Relaxed structures from a DFT study of SiBr2Cl2 adsorbed on Si-terminated Mo5Si3(110)

They can include metastable forms and reference structures, such as a clean host or a free molecule. Learned potentials proposed many of the starting structures, and made any amorphous part.

A slab (Br2Cl2Mo30Si25), relaxed in rev-vdW-DF2 with the first 21 atoms held:
59
Lattice="10.0396 0 0 -0.743 10.012 0 0 0 25" pbc="T T F"
Si 9.141 0.834 6
Si 7.344 2.503 6
Si 5.547 4.172 6
Si 3.75 5.84 6
Si 1.953 7.509 6
Si 0.156 9.178 6
Mo 6.842 0.161 7.01
Mo 1.4 1.508 7.01
Mo 3.248 3.498 7.01
Mo 7.846 4.845 7.01
Mo -0.346 6.835 7.01
Mo 4.251 8.183 7.01
Si 4.121 0.834 7.129
Si 0.527 4.172 7.129
Si 6.973 7.509 7.129
Mo 8.93 2.409 8.058
Mo 5.758 2.597 8.058
Mo 5.335 5.746 8.058
Mo 2.164 5.935 8.058
Mo 1.741 9.083 8.058
Mo 8.61 9.272 8.058
Mo 5.003 0.017 9.433
Si 0.774 0.838 9.376
Si 7.468 0.833 9.378
Mo 3.24 1.652 9.433
Mo 1.409 3.354 9.431
Si 3.872 4.17 9.377
Si 7.223 4.172 9.376
Mo -0.353 4.99 9.431
Mo 7.853 6.691 9.432
Si 0.278 7.507 9.376
Si 3.629 7.51 9.378
Mo 6.092 8.328 9.433
Mo 8.947 2.426 10.726
Mo 5.74 2.577 10.722
Mo 5.353 5.763 10.723
Mo 2.149 5.917 10.726
Mo 1.759 9.105 10.718
Mo 8.594 9.253 10.725
Mo 6.839 0.159 11.737
Mo 1.403 1.509 11.734
Mo 3.247 3.497 11.735
Mo 7.846 4.846 11.732
Mo -0.346 6.835 11.733
Mo 4.252 8.184 11.738
Si 0.527 4.172 11.846
Si 6.971 7.51 11.847
Si 4.121 0.835 11.854
Si 1.953 7.517 12.746
Si 9.14 0.831 12.756
Si 7.342 2.503 12.753
Si 5.548 4.169 12.755
Si 3.754 5.841 12.756
Si 0.16 9.179 12.755
Cl 8.51 6.212 15.524
Br 0.151 3.173 15.593
Br 1.845 6.272 16.335
Si -0.065 5.174 16.502
Cl 9.46 4.992 18.467

A slab (Br2Cl2Mo30Si25), relaxed in rev-vdW-DF2 with the first 21 atoms held:
59
Lattice="10.0396 0 0 -0.743 10.012 0 0 0 25" pbc="T T F"
Si 9.141 0.834 6
Si 7.344 2.503 6
Si 5.547 4.172 6
Si 3.75 5.84 6
Si 1.953 7.509 6
Si 0.156 9.178 6
Mo 6.842 0.161 7.01
Mo 1.4 1.508 7.01
Mo 3.248 3.498 7.01
Mo 7.846 4.845 7.01
Mo -0.346 6.835 7.01
Mo 4.251 8.183 7.01
Si 4.121 0.834 7.129
Si 0.527 4.172 7.129
Si 6.973 7.509 7.129
Mo 8.93 2.409 8.058
Mo 5.758 2.597 8.058
Mo 5.335 5.746 8.058
Mo 2.164 5.935 8.058
Mo 1.741 9.083 8.058
Mo 8.61 9.272 8.058
Mo 5.002 0.015 9.431
Si 0.777 0.837 9.377
Si 7.465 0.834 9.376
Mo 3.24 1.652 9.431
Mo 1.408 3.354 9.432
Si 3.873 4.169 9.376
Si 7.222 4.172 9.377
Mo -0.355 4.99 9.432
Mo 7.853 6.691 9.433
Si 0.279 7.506 9.377
Si 3.627 7.511 9.377
Mo 6.091 8.327 9.433
Mo 8.947 2.424 10.725
Mo 5.743 2.58 10.727
Mo 5.355 5.766 10.722
Mo 2.149 5.917 10.723
Mo 1.757 9.1 10.726
Mo 8.589 9.251 10.718
Mo 6.841 0.158 11.733
Mo 1.401 1.508 11.736
Mo 3.248 3.498 11.732
Mo 7.846 4.848 11.736
Mo -0.347 6.834 11.737
Mo 4.252 8.184 11.734
Si 4.122 0.834 11.844
Si 0.523 4.175 11.842
Si 6.972 7.509 11.855
Si 0.147 9.176 12.748
Si 9.138 0.827 12.754
Si 7.347 2.504 12.757
Si 5.546 4.175 12.754
Si 3.753 5.841 12.754
Si 1.952 7.506 12.757
Br 1.862 2.814 15.474
Br 5.09 1.192 15.579
Cl 1.431 9.463 16.275
Si 3.079 1.271 16.489
Cl 3.228 1.712 18.474

A slab (Br2Cl2Mo30Si25), relaxed in rev-vdW-DF2 with the first 21 atoms held:
59
Lattice="10.0396 0 0 -0.743 10.012 0 0 0 25" pbc="T T F"
Si 9.141 0.834 6
Si 7.344 2.503 6
Si 5.547 4.172 6
Si 3.75 5.84 6
Si 1.953 7.509 6
Si 0.156 9.178 6
Mo 6.842 0.161 7.01
Mo 1.4 1.508 7.01
Mo 3.248 3.498 7.01
Mo 7.846 4.845 7.01
Mo -0.346 6.835 7.01
Mo 4.251 8.183 7.01
Si 4.121 0.834 7.129
Si 0.527 4.172 7.129
Si 6.973 7.509 7.129
Mo 8.93 2.409 8.058
Mo 5.758 2.597 8.058
Mo 5.335 5.746 8.058
Mo 2.164 5.935 8.058
Mo 1.741 9.083 8.058
Mo 8.61 9.272 8.058
Mo 5.003 0.017 9.431
Si 0.774 0.834 9.374
Si 7.471 0.831 9.377
Mo 3.239 1.654 9.431
Mo 1.411 3.353 9.424
Si 3.87 4.174 9.376
Si 7.223 4.174 9.372
Mo -0.355 4.994 9.437
Mo 7.856 6.692 9.438
Si 0.27 7.5 9.397
Si 3.627 7.509 9.374
Mo 6.09 8.332 9.421
Mo 8.946 2.423 10.726
Mo 5.739 2.576 10.719
Mo 5.35 5.763 10.723
Mo 2.142 5.932 10.732
Mo 1.761 9.103 10.714
Mo 8.609 9.251 10.736
Mo 6.848 0.166 11.734
Mo 1.409 1.53 11.722
Mo 3.251 3.504 11.73
Mo 7.832 4.829 11.723
Mo 4.265 8.193 11.724
Si 0.54 4.163 11.817
Mo -0.344 6.84 11.844
Si 6.948 7.533 11.81
Si 4.124 0.837 11.853
Si 3.752 5.846 12.749
Si 9.147 0.835 12.757
Si 7.341 2.503 12.76
Si 5.544 4.167 12.756
Si 1.985 7.541 12.761
Si 0.195 9.223 12.756
Br 8.715 6.349 14.582
Cl 1.388 4.364 15.503
Si 0.227 5.892 16.184
Br 1.453 7.677 16.596
Cl 9.26 5.313 17.863

A slab (Br2Cl2Mo30Si25), relaxed in rev-vdW-DF2 with the first 21 atoms held:
59
Lattice="10.0396 0 0 -0.743 10.012 0 0 0 25" pbc="T T F"
Si 9.141 0.834 6
Si 7.344 2.503 6
Si 5.547 4.172 6
Si 3.75 5.84 6
Si 1.953 7.509 6
Si 0.156 9.178 6
Mo 6.842 0.161 7.01
Mo 1.4 1.508 7.01
Mo 3.248 3.498 7.01
Mo 7.846 4.845 7.01
Mo -0.346 6.835 7.01
Mo 4.251 8.183 7.01
Si 4.121 0.834 7.129
Si 0.527 4.172 7.129
Si 6.973 7.509 7.129
Mo 8.93 2.409 8.058
Mo 5.758 2.597 8.058
Mo 5.335 5.746 8.058
Mo 2.164 5.935 8.058
Mo 1.741 9.083 8.058
Mo 8.61 9.272 8.058
Mo 5.003 0.016 9.433
Si 0.775 0.837 9.376
Si 7.468 0.832 9.377
Mo 3.24 1.652 9.433
Mo 1.409 3.354 9.431
Si 3.872 4.17 9.377
Si 7.223 4.172 9.376
Mo -0.353 4.99 9.431
Mo 7.853 6.691 9.432
Si 0.277 7.506 9.377
Si 3.629 7.51 9.377
Mo 6.091 8.328 9.432
Mo 8.946 2.425 10.727
Mo 5.74 2.576 10.722
Mo 5.352 5.762 10.723
Mo 2.149 5.918 10.726
Mo 1.76 9.105 10.718
Mo 8.595 9.253 10.725
Mo 6.84 0.159 11.736
Mo 1.402 1.509 11.733
Mo 3.247 3.497 11.734
Mo 7.845 4.845 11.733
Mo -0.346 6.835 11.736
Mo 4.252 8.184 11.737
Si 0.528 4.171 11.844
Si 6.968 7.512 11.842
Si 4.121 0.835 11.855
Si 1.954 7.517 12.748
Si 9.14 0.831 12.756
Si 7.341 2.503 12.754
Si 5.546 4.167 12.754
Si 3.753 5.841 12.757
Si 0.162 9.181 12.754
Br 8.423 6.237 15.466
Br 0.251 3.145 15.584
Cl 1.756 6.188 16.285
Si 0.011 5.144 16.491
Cl 9.61 4.962 18.474

A slab (Br2Cl2Mo30Si25), relaxed in rev-vdW-DF2 with the first 21 atoms held:
59
Lattice="10.0396 0 0 -0.743 10.012 0 0 0 25" pbc="T T F"
Si 9.141 0.834 6
Si 7.344 2.503 6
Si 5.547 4.172 6
Si 3.75 5.84 6
Si 1.953 7.509 6
Si 0.156 9.178 6
Mo 6.842 0.161 7.01
Mo 1.4 1.508 7.01
Mo 3.248 3.498 7.01
Mo 7.846 4.845 7.01
Mo -0.346 6.835 7.01
Mo 4.251 8.183 7.01
Si 4.121 0.834 7.129
Si 0.527 4.172 7.129
Si 6.973 7.509 7.129
Mo 8.93 2.409 8.058
Mo 5.758 2.597 8.058
Mo 5.335 5.746 8.058
Mo 2.164 5.935 8.058
Mo 1.741 9.083 8.058
Mo 8.61 9.272 8.058
Mo 5.002 0.016 9.432
Si 0.777 0.835 9.377
Si 7.466 0.832 9.377
Mo 3.24 1.653 9.432
Mo 1.409 3.354 9.433
Si 3.874 4.17 9.377
Si 7.22 4.174 9.376
Mo -0.354 4.99 9.433
Mo 7.854 6.691 9.431
Si 0.278 7.508 9.377
Si 3.629 7.51 9.376
Mo 6.092 8.327 9.431
Mo 8.949 2.43 10.718
Mo 5.744 2.579 10.725
Mo 5.351 5.763 10.727
Mo 2.145 5.914 10.722
Mo 1.758 9.1 10.723
Mo 8.594 9.255 10.726
Mo 6.843 0.16 11.736
Mo 1.401 1.509 11.737
Mo 3.246 3.497 11.736
Mo 7.848 4.846 11.733
Mo -0.348 6.835 11.734
Mo 4.25 8.183 11.733
Si 4.117 0.838 11.842
Si 6.973 7.508 11.843
Si 0.527 4.173 11.855
Si 9.143 0.843 12.749
Si 7.351 2.506 12.754
Si 5.546 4.169 12.757
Si 3.747 5.84 12.755
Si 1.951 7.505 12.754
Si 0.158 9.178 12.757
Br 4.822 9.566 15.439
Br 6.754 6.514 15.579
Cl 8.179 9.587 16.319
Si 6.454 8.504 16.489
Cl 5.982 8.303 18.462
